Relaxed structures from a DFT study of interstitial B at the 1/2⟨111⟩ 71° mixed dislocation in W (Im-3m)

They can include metastable forms and reference structures, such as a clean host or a free molecule. Learned potentials proposed many of the starting structures, and made any amorphous part.

The defect in the dipole's cell (BW609), relaxed in PBEsol with the first 417 atoms held:
610
Lattice="37.532 0 -0.4553 1.2473 31.2353 0.4388 0 0 8.1959" pbc="T T T"
W 36.922 8.81 -0.157
W 33.022 10.916 -0.154
W 36.726 13.341 -0.213
W 33.29 2.059 -0.055
W 29.279 4.149 -0.1
W 21.42 4.219 -0.142
W 37.208 4.397 -0.07
W 25.363 6.362 -0.116
W 33.159 6.452 -0.11
W 17.566 6.561 -0.118
W 29.231 8.595 -0.12
W 21.526 8.669 -0.101
W 25.385 10.83 -0.106
W 17.797 11.057 -0.054
W 29.192 13.066 -0.135
W 21.614 13.177 -0.065
W 37.399 0.061 0.01
W 13.908 8.953 -0.039
W 6.756 9.249 0.12
W 10.371 11.446 0.058
W 6.653 13.708 0.131
W 2.994 11.273 0.212
W 3.523 6.744 0.343
W 3.838 2.419 0.469
W 7.911 0.322 0.568
W 7.907 4.784 0.565
W 15.943 0.062 0.672
W 20.04 2.066 0.737
W 11.978 2.424 0.666
W 35.546 11.012 0.735
W 35.432 15.554 0.689
W 24.043 4.155 0.781
W 31.907 4.207 0.823
W 16.131 4.413 0.751
W 27.957 6.356 0.797
W 20.171 6.474 0.792
W 35.771 6.537 0.798
W 12.288 6.76 0.789
W 24.091 8.611 0.802
W 31.803 8.641 0.783
W 16.423 8.842 0.838
W 27.934 10.818 0.79
W 20.313 10.959 0.836
W 24.13 13.098 0.822
W 31.718 13.124 0.751
W 35.968 2.169 0.872
W 12.826 11.303 0.92
W 16.62 13.393 0.892
W 20.399 15.504 0.876
W 16.709 17.959 0.935
W 9.076 9.259 1.008
W 9.16 13.718 0.997
W 12.926 15.843 0.955
W 9.161 18.182 1.005
W 5.337 20.39 1.029
W 12.977 20.359 0.983
W 1.452 22.523 1.033
W 16.852 22.491 0.982
W 9.16 22.655 1.008
W 13.052 24.835 1.013
W 5.264 24.85 1.003
W 1.271 26.945 0.972
W 17.036 26.93 1.043
W 9.16 27.111 1.008
W 5.193 29.272 0.968
W 13.122 29.267 1.047
W 5.451 11.428 1.072
W 1.678 13.475 1.123
W 5.385 15.907 1.051
W 1.591 18.018 1.079
W 1.912 8.925 1.174
W 2.36 4.516 1.311
W 6.277 6.861 1.318
W 2.561 0.18 1.399
W 6.558 2.53 1.437
W 10.575 0.283 1.526
W 14.682 2.297 1.61
W 10.719 4.663 1.593
W 34.229 13.221 1.635
W 37.92 15.684 1.569
W 26.66 4.128 1.707
W 18.784 4.309 1.671
W 34.549 4.293 1.742
W 22.768 6.404 1.702
W 30.556 6.389 1.712
W 14.949 6.658 1.708
W 26.66 8.584 1.707
W 18.968 8.748 1.732
W 34.368 8.715 1.682
W 30.483 10.849 1.685
W 22.843 10.88 1.731
W 26.659 13.057 1.709
W 11.452 9.096 1.848
W 15.3 11.17 1.795
W 19.111 13.28 1.779
W 15.421 15.735 1.838
W 7.911 11.514 1.931
W 11.654 13.638 1.864
W 7.902 15.95 1.929
W 11.69 18.141 1.892
W 15.507 20.279 1.878
W 7.886 20.421 1.924
W 4.017 22.598 1.932
W 11.729 22.629 1.912
W 15.649 24.765 1.923
W 7.863 24.883 1.917
W 3.912 27.032 1.891
W 11.777 27.084 1.933
W 7.839 29.327 1.903
W 4.376 9.074 2.019
W 4.16 13.613 1.998
W 4.102 18.114 1.963
W 15.78 29.173 1.978
W 0.517 11.131 2.072
W 0.861 6.637 2.158
W 5.245 0.282 2.342
W 1.129 2.289 2.257
W 5.096 4.655 2.27
W 9.261 2.533 2.429
W 13.256 0.18 2.469
W 17.369 2.176 2.541
W 9.531 6.867 2.54
W 36.726 13.341 2.519
W 29.279 4.149 2.632
W 21.42 4.219 2.59
W 13.451 4.529 2.555
W 25.363 6.362 2.616
W 33.159 6.452 2.622
W 17.566 6.561 2.614
W 29.231 8.595 2.612
W 21.526 8.669 2.631
W 36.922 8.81 2.575
W 25.385 10.83 2.626
W 33.022 10.916 2.578
W 29.192 13.066 2.597
W 37.399 0.061 2.742
W 33.29 2.059 2.677
W 37.208 4.397 2.662
W 13.908 8.953 2.693
W 17.797 11.057 2.678
W 21.614 13.177 2.667
W 14.137 13.515 2.74
W 17.91 15.619 2.723
W 10.371 11.446 2.79
W 10.42 15.925 2.807
W 14.206 18.062 2.78
W 6.628 18.173 2.849
W 10.435 20.409 2.82
W 6.588 22.644 2.835
W 14.294 22.57 2.815
W 2.66 24.786 2.824
W 10.456 24.877 2.831
W 6.541 27.09 2.815
W 2.529 29.18 2.769
W 10.478 29.326 2.844
W 6.756 9.249 2.852
W 2.994 11.273 2.944
W 6.653 13.708 2.863
W 2.88 15.809 2.904
W 2.798 20.323 2.869
W 14.401 27.02 2.856
W 3.523 6.744 3.075
W 3.838 2.419 3.201
W 7.911 0.322 3.3
W 7.907 4.784 3.297
W 15.943 0.062 3.404
W 11.978 2.424 3.398
W 35.432 15.554 3.421
W 20.04 2.066 3.469
W 24.043 4.155 3.513
W 16.131 4.413 3.483
W 27.957 6.356 3.529
W 20.171 6.474 3.524
W 35.771 6.537 3.53
W 12.288 6.76 3.521
W 24.091 8.611 3.534
W 31.803 8.641 3.515
W 27.934 10.818 3.522
W 35.546 11.012 3.467
W 31.718 13.124 3.483
W 35.968 2.169 3.604
W 31.907 4.207 3.555
W 16.423 8.842 3.57
W 20.313 10.959 3.568
W 24.13 13.098 3.554
W 16.62 13.393 3.624
W 20.399 15.504 3.608
W 9.076 9.259 3.741
W 12.826 11.303 3.652
W 9.16 13.718 3.729
W 12.926 15.843 3.687
W 16.709 17.959 3.667
W 9.161 18.182 3.737
W 12.977 20.359 3.715
W 16.852 22.491 3.714
W 9.16 22.655 3.74
W 13.052 24.835 3.745
W 5.264 24.85 3.735
W 1.271 26.945 3.704
W 9.16 27.111 3.74
W 5.193 29.272 3.7
W 5.451 11.428 3.804
W 5.385 15.907 3.783
W 1.591 18.018 3.811
W 5.337 20.39 3.761
W 1.452 22.523 3.765
W 17.036 26.93 3.775
W 13.122 29.267 3.779
W 1.912 8.925 3.906
W 1.678 13.475 3.855
W 2.36 4.516 4.043
W 6.277 6.861 4.05
W 2.561 0.18 4.131
W 6.558 2.53 4.169
W 10.576 0.283 4.258
W 14.682 2.297 4.342
W 10.719 4.663 4.325
W 37.92 15.684 4.301
W 26.66 4.128 4.439
W 18.784 4.309 4.403
W 22.768 6.404 4.434
W 30.556 6.389 4.444
W 14.949 6.658 4.44
W 26.66 8.584 4.439
W 34.368 8.715 4.414
W 30.483 10.849 4.417
W 26.659 13.057 4.441
W 34.229 13.221 4.367
W 34.549 4.293 4.474
W 18.968 8.748 4.464
W 22.843 10.88 4.463
W 15.3 11.17 4.526
W 19.111 13.28 4.511
W 11.452 9.096 4.58
W 11.655 13.638 4.596
W 15.421 15.735 4.57
W 11.69 18.141 4.624
W 15.507 20.279 4.61
W 11.729 22.629 4.644
W 7.863 24.883 4.649
W 3.912 27.032 4.623
W 7.839 29.327 4.635
W 7.911 11.514 4.663
W 4.16 13.613 4.73
W 7.902 15.95 4.661
W 4.102 18.114 4.695
W 7.886 20.421 4.656
W 4.017 22.598 4.664
W 15.649 24.765 4.655
W 11.777 27.084 4.665
W 15.78 29.173 4.71
W 4.376 9.074 4.751
W 0.517 11.131 4.804
W 0.861 6.637 4.89
W 1.129 2.289 4.989
W 5.096 4.655 5.002
W 5.245 0.282 5.074
W 13.256 0.18 5.201
W 9.261 2.533 5.161
W 17.369 2.176 5.273
W 21.42 4.219 5.322
W 13.451 4.529 5.287
W 25.363 6.362 5.348
W 17.566 6.561 5.346
W 9.53 6.866 5.272
W 29.231 8.595 5.344
W 36.922 8.81 5.307
W 33.022 10.916 5.31
W 29.192 13.066 5.329
W 36.726 13.341 5.251
W 33.29 2.059 5.409
W 29.279 4.149 5.364
W 37.207 4.397 5.394
W 33.159 6.452 5.354
W 21.526 8.669 5.363
W 13.908 8.953 5.425
W 25.385 10.83 5.358
W 17.797 11.057 5.41
W 21.614 13.177 5.399
W 37.399 0.061 5.474
W 10.371 11.446 5.522
W 14.137 13.515 5.472
W 17.91 15.619 5.455
W 10.42 15.925 5.539
W 14.206 18.062 5.511
W 14.294 22.57 5.547
W 6.541 27.09 5.547
W 2.529 29.18 5.501
W 6.756 9.249 5.584
W 6.653 13.708 5.595
W 2.88 15.809 5.636
W 6.628 18.173 5.581
W 2.798 20.323 5.601
W 10.435 20.409 5.552
W 6.588 22.644 5.567
W 2.66 24.786 5.556
W 10.456 24.877 5.563
W 14.401 27.02 5.588
W 10.478 29.326 5.576
W 2.994 11.273 5.676
W 3.523 6.744 5.807
W 3.838 2.419 5.933
W 7.911 0.322 6.032
W 7.907 4.784 6.029
W 15.943 0.062 6.136
W 11.978 2.424 6.13
W 20.04 2.066 6.201
W 24.043 4.155 6.245
W 16.131 4.413 6.215
W 31.803 8.641 6.246
W 35.546 11.012 6.199
W 31.718 13.124 6.215
W 35.432 15.554 6.153
W 35.968 2.169 6.336
W 31.907 4.207 6.287
W 27.957 6.356 6.261
W 20.171 6.474 6.256
W 35.771 6.537 6.262
W 12.288 6.76 6.253
W 24.091 8.611 6.266
W 16.423 8.842 6.302
W 27.934 10.818 6.254
W 20.313 10.959 6.3
W 24.13 13.098 6.286
W 20.399 15.504 6.34
W 12.826 11.303 6.384
W 16.62 13.393 6.356
W 12.926 15.843 6.419
W 16.709 17.959 6.399
W 12.977 20.359 6.447
W 16.852 22.491 6.446
W 1.271 26.945 6.436
W 5.193 29.272 6.432
W 9.076 9.26 6.472
W 5.451 11.428 6.536
W 9.16 13.718 6.46
W 5.385 15.907 6.515
W 1.591 18.018 6.543
W 9.161 18.182 6.469
W 5.337 20.39 6.493
W 1.452 22.523 6.497
W 9.16 22.655 6.472
W 13.052 24.835 6.477
W 5.264 24.85 6.467
W 17.036 26.93 6.507
W 9.16 27.111 6.472
W 13.122 29.267 6.511
W 1.912 8.925 6.638
W 1.678 13.475 6.587
W 2.36 4.516 6.775
W 6.277 6.861 6.782
W 2.561 0.18 6.863
W 6.558 2.53 6.901
W 10.575 0.283 6.99
W 37.92 15.684 7.033
W 14.682 2.297 7.074
W 18.784 4.309 7.135
W 10.719 4.663 7.057
W 34.368 8.715 7.146
W 30.483 10.849 7.149
W 34.229 13.221 7.099
W 26.66 4.128 7.171
W 34.549 4.293 7.206
W 22.768 6.404 7.166
W 30.556 6.389 7.176
W 14.949 6.658 7.172
W 26.66 8.584 7.171
W 18.968 8.748 7.196
W 22.843 10.88 7.195
W 26.659 13.057 7.173
W 19.111 13.28 7.243
W 11.452 9.096 7.312
W 15.3 11.17 7.259
W 11.654 13.638 7.328
W 15.421 15.735 7.302
W 15.507 20.279 7.342
W 7.911 11.514 7.395
W 7.902 15.95 7.393
W 4.102 18.114 7.427
W 11.69 18.141 7.356
W 7.886 20.421 7.388
W 4.017 22.598 7.396
W 11.729 22.629 7.376
W 15.649 24.765 7.387
W 7.863 24.883 7.381
W 3.912 27.032 7.355
W 11.777 27.084 7.397
W 15.78 29.173 7.442
W 7.839 29.327 7.367
W 4.376 9.074 7.483
W 0.517 11.131 7.536
W 4.16 13.613 7.462
W 0.861 6.637 7.622
W 1.129 2.289 7.721
W 5.096 4.655 7.734
W 5.245 0.282 7.806
W 13.256 0.18 7.933
W 9.261 2.532 7.893
W 17.369 2.176 8.005
W 13.451 4.529 8.019
W 9.531 6.866 8.004
W 14.137 13.515 8.204
W 17.91 15.619 8.187
W 14.206 18.062 8.244
W 2.529 29.18 8.234
W 10.42 15.925 8.271
W 6.628 18.173 8.313
W 2.798 20.323 8.333
W 10.435 20.409 8.284
W 6.588 22.644 8.299
W 14.294 22.57 8.279
W 2.66 24.786 8.288
W 10.456 24.877 8.295
W 14.401 27.02 8.32
W 6.541 27.09 8.279
W 10.478 29.326 8.308
W 2.88 15.809 8.368
W 25.343 1.91 -0.129
W 26.292 24.374 0.208
W 22.35 26.718 0.166
W 22.563 31.062 0.249
W 26.567 28.685 0.299
W 30.77 26.62 0.407
W 34.7 28.958 0.449
W 30.571 30.953 0.369
W 34.985 24.602 0.544
W 35.311 20.102 0.636
W 31.661 17.625 0.711
W 31.476 22.144 0.667
W 27.978 1.908 0.811
W 27.919 15.29 0.785
W 27.911 19.735 0.783
W 24.166 17.601 0.853
W 20.515 20.066 0.925
W 24.348 22.151 0.891
W 20.849 24.582 1.013
W 25.075 26.578 1.143
W 21.131 28.949 1.111
W 25.248 30.951 1.193
W 29.866 24.353 1.314
W 29.259 28.695 1.269
W 33.259 31.062 1.311
W 33.484 26.731 1.386
W 37.388 29.073 1.384
W 37.81 20.224 1.521
W 33.931 22.308 1.525
W 37.589 24.701 1.457
W 34.144 17.761 1.588
W 30.375 19.808 1.635
W 22.701 1.97 1.668
W 30.624 1.966 1.745
W 30.435 15.332 1.661
W 26.661 17.526 1.719
W 26.728 21.986 1.735
W 22.894 15.395 1.76
W 19.199 17.844 1.823
W 22.988 19.933 1.801
W 19.387 22.394 1.881
W 23.448 24.476 1.93
W 19.677 26.832 1.968
W 19.875 31.18 2.045
B 27.909 23.981 2.14
W 27.912 26.318 2.148
W 23.834 28.819 2.057
W 27.909 30.904 2.146
W 31.989 28.824 2.236
W 35.955 31.181 2.247
W 36.155 26.847 2.324
W 36.441 22.425 2.411
W 32.379 24.492 2.364
W 32.939 15.429 2.54
W 36.628 17.895 2.47
W 32.834 19.962 2.494
W 25.343 1.909 2.602
W 25.401 15.315 2.64
W 29.167 17.535 2.58
W 29.086 21.992 2.563
W 21.683 17.722 2.708
W 25.445 19.792 2.663
W 18.02 20.18 2.771
W 21.89 22.281 2.767
W 18.246 24.678 2.835
W 22.344 26.718 2.907
W 18.447 29.066 2.907
W 25.958 24.346 2.99
W 26.561 28.692 3.024
W 22.564 31.062 2.981
W 30.571 30.951 3.099
W 30.749 26.585 3.153
W 34.698 28.956 3.181
W 34.981 24.603 3.28
W 31.661 17.626 3.445
W 35.309 20.104 3.368
W 31.468 22.171 3.402
W 27.979 1.908 3.542
W 27.918 15.29 3.517
W 27.909 19.734 3.515
W 24.165 17.6 3.586
W 24.339 22.123 3.624
W 20.513 20.064 3.658
W 20.844 24.581 3.748
W 21.129 28.951 3.843
W 25.053 26.613 3.889
W 25.248 30.953 3.923
W 29.253 28.686 3.994
W 33.259 31.062 4.043
W 29.536 24.378 4.092
W 33.478 26.73 4.127
W 37.387 29.073 4.116
W 37.588 24.702 4.188
W 34.143 17.761 4.32
W 37.81 20.224 4.253
W 33.925 22.312 4.26
W 22.701 1.971 4.4
W 30.435 15.333 4.394
W 30.373 19.816 4.361
W 30.624 1.967 4.476
W 22.894 15.395 4.492
W 26.661 17.525 4.45
W 22.987 19.93 4.536
W 26.734 21.986 4.462
W 19.199 17.844 4.555
W 19.388 22.394 4.614
W 23.459 24.476 4.697
W 19.678 26.831 4.701
W 23.83 28.827 4.796
W 19.874 31.181 4.777
W 27.888 26.442 4.882
W 27.909 30.909 4.877
W 31.986 28.825 4.963
W 35.955 31.18 4.979
W 36.439 22.425 5.143
W 32.316 24.496 5.087
W 36.152 26.846 5.056
W 36.628 17.895 5.202
W 32.832 19.962 5.225
W 25.343 1.909 5.334
W 32.94 15.428 5.272
W 29.167 17.534 5.313
W 29.074 21.99 5.309
W 25.401 15.314 5.372
W 21.683 17.722 5.441
W 25.448 19.798 5.394
W 18.02 20.18 5.502
W 21.897 22.281 5.5
W 18.246 24.679 5.567
W 22.349 26.721 5.638
W 18.447 29.066 5.639
W 26.242 24.377 5.679
W 22.563 31.064 5.714
W 26.559 28.698 5.76
W 30.57 30.951 5.83
W 30.744 26.584 5.878
W 34.698 28.958 5.913
W 34.98 24.603 6.006
W 35.311 20.103 6.099
W 31.462 22.162 6.133
W 27.919 15.291 6.249
W 31.66 17.626 6.176
W 27.91 19.731 6.247
W 27.979 1.908 6.275
W 24.167 17.602 6.318
W 20.514 20.065 6.39
W 24.352 22.14 6.355
W 20.85 24.582 6.483
W 25.08 26.578 6.614
W 21.131 28.951 6.575
W 29.261 28.7 6.729
W 25.249 30.951 6.658
W 29.589 24.382 6.817
W 37.387 29.073 6.848
W 33.26 31.064 6.774
W 37.589 24.702 6.921
W 33.478 26.733 6.852
W 37.81 20.224 6.985
W 33.924 22.308 6.988
W 22.7 1.971 7.133
W 30.435 15.331 7.125
W 34.143 17.761 7.051
W 30.372 19.815 7.099
W 30.624 1.966 7.209
W 22.894 15.394 7.224
W 26.66 17.525 7.183
W 26.737 21.982 7.185
W 19.2 17.844 7.288
W 22.99 19.933 7.267
W 19.389 22.394 7.345
W 23.512 24.481 7.404
W 19.681 26.831 7.432
W 23.836 28.82 7.526
W 19.875 31.18 7.509
W 27.936 26.442 7.61
W 27.908 30.909 7.611
W 31.992 28.832 7.693
W 35.956 31.181 7.711
W 32.369 24.492 7.795
W 36.155 26.846 7.787
W 36.628 17.895 7.934
W 36.44 22.426 7.873
W 32.94 15.429 8.004
W 29.166 17.534 8.045
W 32.834 19.959 7.956
W 29.076 21.997 8.033
W 25.402 15.315 8.104
W 25.447 19.8 8.132
W 21.683 17.722 8.172
W 18.02 20.18 8.235
W 21.896 22.285 8.228
W 18.247 24.678 8.3
W 18.447 29.066 8.371

The host alone in the perfect supercell (W216), relaxed in PBEsol:
216
Lattice="20.6059 0 -0.9107 11.5908 20.0759 0 0 0 8.1959" pbc="T T T"
W 0 0 0
W 7.727 0 0
W 15.454 0 0
W 3.864 2.231 0
W 11.591 2.231 0
W 19.318 2.231 0
W 7.727 4.461 0
W 15.454 4.461 0
W 3.864 6.692 0
W 11.591 6.692 0
W 19.318 6.692 0
W 7.727 8.923 0
W 15.454 8.923 0
W 23.182 8.923 0
W 11.591 11.153 0
W 19.318 11.153 0
W 7.727 13.384 0
W 15.454 13.384 0
W 23.182 13.384 0
W 11.591 15.615 0
W 19.318 15.615 0
W 27.045 15.615 0
W 15.454 17.845 0
W 23.182 17.845 0
W 2.576 0 0.911
W 10.303 0 0.911
W 18.03 0 0.911
W 6.439 2.231 0.911
W 14.167 2.231 0.911
W 2.576 4.461 0.911
W 10.303 4.461 0.911
W 18.03 4.461 0.911
W 6.439 6.692 0.911
W 14.167 6.692 0.911
W 21.894 6.692 0.911
W 10.303 8.923 0.911
W 18.03 8.923 0.911
W 6.439 11.153 0.911
W 14.167 11.153 0.911
W 21.894 11.153 0.911
W 10.303 13.384 0.911
W 18.03 13.384 0.911
W 25.757 13.384 0.911
W 14.167 15.615 0.911
W 21.894 15.615 0.911
W 10.303 17.845 0.911
W 18.03 17.845 0.911
W 25.757 17.845 0.911
W 5.152 0 1.821
W 12.879 0 1.821
W 1.288 2.231 1.821
W 9.015 2.231 1.821
W 16.742 2.231 1.821
W 5.152 4.461 1.821
W 12.879 4.461 1.821
W 20.606 4.461 1.821
W 9.015 6.692 1.821
W 16.742 6.692 1.821
W 5.151 8.923 1.821
W 12.879 8.923 1.821
W 20.606 8.923 1.821
W 9.015 11.153 1.821
W 16.742 11.153 1.821
W 24.47 11.153 1.821
W 12.879 13.384 1.821
W 20.606 13.384 1.821
W 9.015 15.615 1.821
W 16.742 15.615 1.821
W 24.469 15.615 1.821
W 12.879 17.845 1.821
W 20.606 17.845 1.821
W 28.333 17.845 1.821
W 0 0 2.732
W 7.727 0 2.732
W 15.454 0 2.732
W 3.864 2.231 2.732
W 11.591 2.231 2.732
W 19.318 2.231 2.732
W 7.727 4.461 2.732
W 15.454 4.461 2.732
W 3.864 6.692 2.732
W 11.591 6.692 2.732
W 19.318 6.692 2.732
W 7.727 8.923 2.732
W 15.454 8.923 2.732
W 23.182 8.923 2.732
W 11.591 11.153 2.732
W 19.318 11.153 2.732
W 7.727 13.384 2.732
W 15.454 13.384 2.732
W 23.182 13.384 2.732
W 11.591 15.615 2.732
W 19.318 15.615 2.732
W 27.045 15.615 2.732
W 15.454 17.845 2.732
W 23.182 17.845 2.732
W 2.576 0 3.643
W 10.303 0 3.643
W 18.03 0 3.643
W 6.439 2.231 3.643
W 14.167 2.231 3.643
W 2.576 4.461 3.643
W 10.303 4.461 3.643
W 18.03 4.461 3.643
W 6.439 6.692 3.643
W 14.167 6.692 3.643
W 21.894 6.692 3.643
W 10.303 8.923 3.643
W 18.03 8.923 3.643
W 6.439 11.153 3.643
W 14.167 11.153 3.643
W 21.894 11.153 3.643
W 10.303 13.384 3.643
W 18.03 13.384 3.643
W 25.757 13.384 3.643
W 14.167 15.615 3.643
W 21.894 15.615 3.643
W 10.303 17.845 3.643
W 18.03 17.845 3.643
W 25.757 17.845 3.643
W 5.152 0 4.553
W 12.879 0 4.553
W 1.288 2.231 4.553
W 9.015 2.231 4.553
W 16.742 2.231 4.553
W 5.152 4.461 4.553
W 12.879 4.461 4.553
W 20.606 4.461 4.553
W 9.015 6.692 4.553
W 16.742 6.692 4.553
W 5.151 8.923 4.553
W 12.879 8.923 4.553
W 20.606 8.923 4.553
W 9.015 11.153 4.553
W 16.742 11.153 4.553
W 24.47 11.153 4.553
W 12.879 13.384 4.553
W 20.606 13.384 4.553
W 9.015 15.615 4.553
W 16.742 15.615 4.553
W 24.469 15.615 4.553
W 12.879 17.845 4.553
W 20.606 17.845 4.553
W 28.333 17.845 4.553
W 0 0 5.464
W 7.727 0 5.464
W 15.454 0 5.464
W 3.864 2.231 5.464
W 11.591 2.231 5.464
W 19.318 2.231 5.464
W 7.727 4.461 5.464
W 15.454 4.461 5.464
W 3.864 6.692 5.464
W 11.591 6.692 5.464
W 19.318 6.692 5.464
W 7.727 8.923 5.464
W 15.454 8.923 5.464
W 23.182 8.923 5.464
W 11.591 11.153 5.464
W 19.318 11.153 5.464
W 7.727 13.384 5.464
W 15.454 13.384 5.464
W 23.182 13.384 5.464
W 11.591 15.615 5.464
W 19.318 15.615 5.464
W 27.045 15.615 5.464
W 15.454 17.845 5.464
W 23.182 17.845 5.464
W 2.576 0 6.375
W 10.303 0 6.375
W 18.03 0 6.375
W 6.439 2.231 6.375
W 14.167 2.231 6.375
W 2.576 4.461 6.375
W 10.303 4.461 6.375
W 18.03 4.461 6.375
W 6.439 6.692 6.375
W 14.167 6.692 6.375
W 21.894 6.692 6.375
W 10.303 8.923 6.375
W 18.03 8.923 6.375
W 6.439 11.153 6.375
W 14.167 11.153 6.375
W 21.894 11.153 6.375
W 10.303 13.384 6.375
W 18.03 13.384 6.375
W 25.757 13.384 6.375
W 14.167 15.615 6.375
W 21.894 15.615 6.375
W 10.303 17.845 6.375
W 18.03 17.845 6.375
W 25.757 17.845 6.375
W 5.152 0 7.285
W 12.879 0 7.285
W 1.288 2.231 7.285
W 9.015 2.231 7.285
W 16.742 2.231 7.285
W 5.152 4.461 7.285
W 12.879 4.461 7.285
W 20.606 4.461 7.285
W 9.015 6.692 7.285
W 16.742 6.692 7.285
W 5.151 8.923 7.285
W 12.879 8.923 7.285
W 20.606 8.923 7.285
W 9.015 11.153 7.285
W 16.742 11.153 7.285
W 24.47 11.153 7.285
W 12.879 13.384 7.285
W 20.606 13.384 7.285
W 9.015 15.615 7.285
W 16.742 15.615 7.285
W 24.469 15.615 7.285
W 12.879 17.845 7.285
W 20.606 17.845 7.285
W 28.333 17.845 7.285

The defect in the perfect supercell (BW216), relaxed in PBEsol with the first 30 atoms held:
217
Lattice="20.6059 0 -0.9107 11.5908 20.0759 0 0 0 8.1959" pbc="T T T"
W 11.591 11.153 0
W 23.182 13.384 0
W 10.303 8.923 0.911
W 6.439 11.153 0.911
W 14.167 11.153 0.911
W 18.03 13.384 0.911
W 25.757 13.384 0.911
W 21.894 15.615 0.911
W 9.015 11.153 1.821
W 20.606 13.384 1.821
W 11.591 11.153 2.732
W 23.182 13.384 2.732
W 10.303 8.923 3.643
W 6.439 11.153 3.643
W 14.167 11.153 3.643
W 18.03 13.384 3.643
W 25.757 13.384 3.643
W 21.894 15.615 3.643
W 9.015 11.153 4.553
W 20.606 13.384 4.553
W 11.591 11.153 5.464
W 23.182 13.384 5.464
W 10.303 8.923 6.375
W 6.439 11.153 6.375
W 14.167 11.153 6.375
W 18.03 13.384 6.375
W 25.757 13.384 6.375
W 21.894 15.615 6.375
W 9.015 11.153 7.285
W 20.606 13.384 7.285
W 20.606 0.029 -0.909
W 3.948 2.23 -0.01
W 11.582 2.231 0.004
W 7.739 4.466 -0.008
W 15.424 4.472 0.021
W 11.588 6.697 0.002
W 19.312 6.697 0.007
W 7.729 8.926 -0.003
W 15.453 8.927 0.005
W 23.181 8.924 -0.006
W 19.319 11.154 0
W 7.728 13.383 0.002
W 15.453 13.383 -0.001
W 11.591 15.617 0
W 19.32 15.611 -0.003
W 27.044 15.61 0.006
W 15.463 17.836 -0.01
W 23.179 17.841 0.003
W 19.331 20.071 -0.007
W 27.015 20.066 0.022
W 18.999 2.23 0.232
W 2.601 -0.001 0.878
W 6.469 2.23 0.902
W 14.141 2.231 0.928
W 21.884 2.231 0.861
W 2.599 4.463 0.876
W 10.303 4.466 0.911
W 6.444 6.698 0.902
W 14.157 6.702 0.921
W 21.891 6.682 0.899
W 18.03 8.926 0.916
W 21.893 11.154 0.909
W 10.303 13.383 0.912
W 14.166 15.613 0.906
W 10.299 17.839 0.92
W 18.035 17.84 0.903
W 25.749 17.836 0.921
W 21.894 20.072 0.911
W 17.979 4.514 0.956
W 29.571 20.023 0.958
W 20.586 -0.001 1.829
W 9.023 2.231 1.817
W 5.167 4.468 1.805
W 12.868 4.466 1.831
W 20.585 4.461 1.827
W 9.017 6.697 1.818
W 16.73 6.71 1.841
W 5.152 8.926 1.815
W 12.877 8.927 1.824
W 20.605 8.923 1.821
W 16.744 11.155 1.823
W 24.469 11.155 1.819
W 12.879 13.384 1.82
W 9.015 15.611 1.827
W 16.744 15.611 1.816
W 24.468 15.61 1.825
W 20.608 17.841 1.818
W 28.321 17.827 1.841
W 12.876 17.855 1.812
W 16.759 20.069 1.806
W 24.459 20.072 1.832
W 16.672 2.231 1.885
W 3.886 2.231 2.703
W 11.585 2.231 2.737
W 7.735 4.467 2.724
W 3.866 6.697 2.715
W 11.587 6.697 2.736
W 19.317 6.695 2.743
W 7.729 8.925 2.729
W 15.452 8.928 2.739
W 23.18 8.924 2.724
W 19.319 11.153 2.733
W 7.728 13.382 2.735
W 15.454 13.382 2.73
W 11.591 15.615 2.732
W 19.32 15.612 2.729
W 27.043 15.609 2.74
W 15.457 17.841 2.717
W 23.179 17.841 2.736
W 19.327 20.071 2.724
W 19.3 2.231 2.808
W 15.434 4.472 2.756
W 27.026 20.066 2.757
W 2.587 -0.001 3.604
W 6.461 2.231 3.623
W 2.587 4.464 3.603
W 10.302 4.465 3.643
W 6.446 6.7 3.632
W 21.894 6.695 3.629
W 21.893 11.154 3.641
W 10.303 13.383 3.644
W 14.166 15.614 3.635
W 18.037 17.837 3.633
W 21.894 20.073 3.643
W 14.144 2.231 3.662
W 18.018 4.463 3.682
W 14.159 6.7 3.653
W 18.031 8.923 3.651
W 10.302 17.842 3.656
W 25.751 17.837 3.654
W 29.609 20.074 3.683
W 1.304 2.231 4.478
W 9.02 2.231 4.549
W 5.17 4.472 4.529
W 20.626 4.463 4.546
W 5.154 8.928 4.546
W 16.744 15.609 4.546
W 12.879 17.843 4.542
W 16.762 20.066 4.53
W 16.719 2.231 4.583
W 12.869 4.467 4.562
W 9.017 6.697 4.55
W 16.739 6.696 4.569
W 12.877 8.925 4.557
W 20.606 8.923 4.553
W 16.743 11.155 4.556
W 24.468 11.155 4.551
W 12.878 13.384 4.553
W 9.017 15.614 4.561
W 24.468 15.612 4.557
W 20.609 17.841 4.55
W 28.33 17.84 4.571
W 24.461 20.071 4.562
W 3.934 2.231 5.401
W 3.875 6.71 5.444
W 15.467 17.828 5.445
W 0.02 0 5.458
W 11.582 2.231 5.469
W 19.328 2.23 5.514
W 7.737 4.466 5.454
W 15.437 4.468 5.479
W 11.588 6.697 5.467
W 19.32 6.682 5.474
W 7.729 8.927 5.461
W 15.453 8.927 5.47
W 23.181 8.926 5.458
W 19.318 11.153 5.465
W 7.727 13.382 5.467
W 15.453 13.382 5.463
W 11.592 15.614 5.465
W 19.32 15.611 5.462
W 27.044 15.611 5.47
W 23.179 17.841 5.468
W 30.911 17.855 5.476
W 19.328 20.071 5.454
W 27.029 20.069 5.48
W 2.625 4.514 6.328
W 14.217 20.024 6.33
W 18.007 -0.002 6.41
W 6.465 2.231 6.358
W 14.136 2.231 6.383
W 10.302 4.465 6.374
W 18.005 4.462 6.408
W 6.447 6.702 6.364
W 14.161 6.698 6.383
W 21.898 6.698 6.365
W 18.03 8.924 6.38
W 21.893 11.154 6.373
W 10.303 13.383 6.376
W 14.167 15.611 6.369
W 18.039 17.835 6.365
W 25.752 17.84 6.384
W 21.893 20.072 6.375
W 1.606 2.232 7.054
W 9.023 2.23 7.281
W 16.657 2.231 7.296
B 20.606 2.231 7.286
W 20.605 4.432 7.285
W 5.181 4.471 7.263
W 12.866 4.467 7.293
W 9.017 6.697 7.283
W 16.733 6.701 7.296
W 5.152 8.927 7.28
W 12.877 8.926 7.288
W 20.605 8.921 7.285
W 16.744 11.154 7.287
W 24.468 11.154 7.283
W 12.878 13.383 7.285
W 9.016 15.613 7.291
W 16.743 15.61 7.28
W 24.468 15.611 7.288
W 12.884 17.84 7.278
W 20.608 17.84 7.283
W 28.325 17.836 7.297
W 16.772 20.066 7.265
W 24.457 20.071 7.293
W 3.871 6.701 8.185
